Relaxed structures: InVSe2

Films of InVSe2 with (11-20) faces were cut to different thicknesses. Each has the bulk's composition, and bare surfaces. Indices refer to the conventional cell of the ordered crystal (P-6m2). The in-plane lattice was held at the bulk's, and all atoms relaxed.

InVSe2 (P-6m2), relaxed in PBEsol:
{"group": "P-6m2", "cell": {"a": 3.278, "c": 8.975}, "sites": [["In", "1e", "2/3", "1/3", 0], ["Se", "2i", "2/3", "1/3", 0.327], ["V", "1b", 0, 0, 0.5]]}

The (11-20) surface of InVSe2 (P-6m2), 4.9 Å film, relaxed in r2SCAN:
12
Lattice="9.0572 0 0 0 5.7691 0 0 0 16.2811" pbc="T T F"
Se 2.729 3.068 6.199
Se 6.328 3.068 6.199
In 0 2.032 6.615
V 4.529 1.743 6.847
Se 3.036 0.117 8.141
Se 6.021 0.117 8.141
V 4.529 3.717 8.141
In 0 5.071 8.141
V 4.529 1.743 9.434
In 0 2.032 9.666
Se 2.729 3.068 10.082
Se 6.328 3.068 10.082

The (11-20) surface of InVSe2 (P-6m2), 4.9 Å film, relaxed in PBEsol:
12
Lattice="8.9745 0 0 0 5.6779 0 0 0 16.2811" pbc="T T F"
Se 2.681 3.068 6.251
Se 6.294 3.068 6.251
In 0 1.901 6.611
V 4.487 1.744 6.838
Se 3.006 0.154 8.141
Se 5.969 0.154 8.141
V 4.487 3.679 8.141
In 0 4.843 8.141
V 4.487 1.744 9.443
In 0 1.901 9.671
Se 2.681 3.068 10.03
Se 6.294 3.068 10.03

The (11-20) surface of InVSe2 (P-6m2), 6.6 Å film, relaxed in r2SCAN:
16
Lattice="9.0572 0 0 0 5.7691 0 0 0 17.9216" pbc="T T F"
Se 2.765 2.878 6.265
Se 6.293 2.878 6.265
V 4.529 1.547 6.994
In 0 2.724 7.257
In 0 5.615 7.501
V 4.529 3.74 8.077
Se 2.973 5.693 8.052
Se 6.084 5.693 8.052
V 4.529 0.856 9.845
Se 2.973 2.809 9.869
Se 6.084 2.809 9.869
In 0 2.731 10.421
In 0 5.609 10.664
V 4.529 4.431 10.927
Se 2.765 5.763 11.657
Se 6.293 5.763 11.657

The (11-20) surface of InVSe2 (P-6m2), 6.6 Å film, relaxed in PBEsol:
16
Lattice="8.9745 0 0 0 5.6779 0 0 0 17.9216" pbc="T T F"
Se 2.754 2.865 6.332
Se 6.221 2.865 6.332
V 4.487 1.453 6.993
In 0 2.666 7.244
In 0 5.508 7.57
V 4.487 3.7 8.097
Se 2.919 5.613 8.075
Se 6.056 5.613 8.075
V 4.487 0.861 9.825
Se 2.919 2.774 9.846
Se 6.056 2.774 9.846
In 0 2.669 10.351
In 0 5.505 10.678
V 4.487 4.292 10.929
Se 2.754 0.026 11.589
Se 6.221 0.026 11.589

The (11-20) surface of InVSe2 (P-6m2), 8.2 Å film, relaxed in r2SCAN:
20
Lattice="9.0572 0 0 0 5.7691 0 0 0 19.5622" pbc="T T F"
Se 2.763 2.908 6.12
Se 6.294 2.908 6.12
V 4.529 1.596 6.889
In 0 2.504 6.912
Se 3.019 5.724 8.041
Se 6.039 5.724 8.041
V 4.529 3.662 8.127
In 0 5.638 8.194
V 4.529 1.026 9.781
Se 2.912 2.881 9.781
Se 6.145 2.881 9.781
In 0 3.035 9.781
V 4.529 3.662 11.435
In 0 5.638 11.368
Se 3.019 5.724 11.521
Se 6.039 5.724 11.521
In 0 2.504 12.65
V 4.529 1.596 12.673
Se 2.763 2.908 13.442
Se 6.294 2.908 13.442

The (11-20) surface of InVSe2 (P-6m2), 8.2 Å film, relaxed in PBEsol:
20
Lattice="8.9745 0 0 0 5.6779 0 0 0 19.5622" pbc="T T F"
Se 2.756 2.984 6.216
Se 6.218 2.984 6.216
V 4.487 1.612 6.926
In 0 2.394 6.865
Se 2.96 0.04 8.077
Se 6.015 0.04 8.077
V 4.487 3.716 8.15
In 0 5.269 8.201
V 4.487 1.089 9.781
In 0 2.32 9.781
Se 2.871 2.915 9.781
Se 6.103 2.915 9.781
V 4.487 3.716 11.412
In 0 5.269 11.361
Se 2.96 0.04 11.485
Se 6.015 0.04 11.485
V 4.487 1.612 12.636
In 0 2.394 12.697
Se 2.756 2.984 13.346
Se 6.218 2.984 13.346

The (11-20) surface of InVSe2 (P-6m2), 9.8 Å film, relaxed in r2SCAN:
24
Lattice="9.0572 0 0 0 5.7691 0 0 0 21.2027" pbc="T T F"
Se 2.753 2.898 6.199
Se 6.304 2.898 6.199
V 4.529 1.553 6.909
In 0 2.697 7.203
V 4.529 3.715 8.013
In 0 5.608 7.959
Se 2.982 5.694 7.988
Se 6.075 5.694 7.988
V 4.529 0.951 9.698
Se 2.993 2.878 9.811
Se 6.065 2.878 9.811
In 0 2.919 10.189
In 0 0.034 11.013
Se 2.993 5.762 11.391
Se 6.065 5.762 11.391
V 4.529 3.836 11.505
V 4.529 0.83 13.19
In 0 2.723 13.243
Se 2.982 2.81 13.215
Se 6.075 2.81 13.215
In 0 5.581 14
V 4.529 4.438 14.294
Se 2.753 0.014 15.004
Se 6.304 0.014 15.004

The (11-20) surface of InVSe2 (P-6m2), 9.8 Å film, relaxed in PBEsol:
24
Lattice="8.9745 0 0 0 5.6779 0 0 0 21.2027" pbc="T T F"
Se 2.727 2.886 6.266
Se 6.248 2.886 6.266
V 4.487 1.517 6.929
In 0 2.655 7.211
In 0 5.518 8.03
Se 2.945 5.615 8.021
Se 6.03 5.615 8.021
V 4.487 3.648 8.082
V 4.487 0.941 9.725
Se 2.939 2.83 9.825
Se 6.035 2.83 9.825
In 0 2.805 10.162
In 0 5.644 11.041
Se 2.939 5.669 11.377
Se 6.035 5.669 11.377
V 4.487 3.78 11.478
V 4.487 0.809 13.121
In 0 2.679 13.173
Se 2.945 2.776 13.182
Se 6.03 2.776 13.182
In 0 5.494 13.991
V 4.487 4.356 14.273
Se 2.727 0.047 14.937
Se 6.248 0.047 14.937
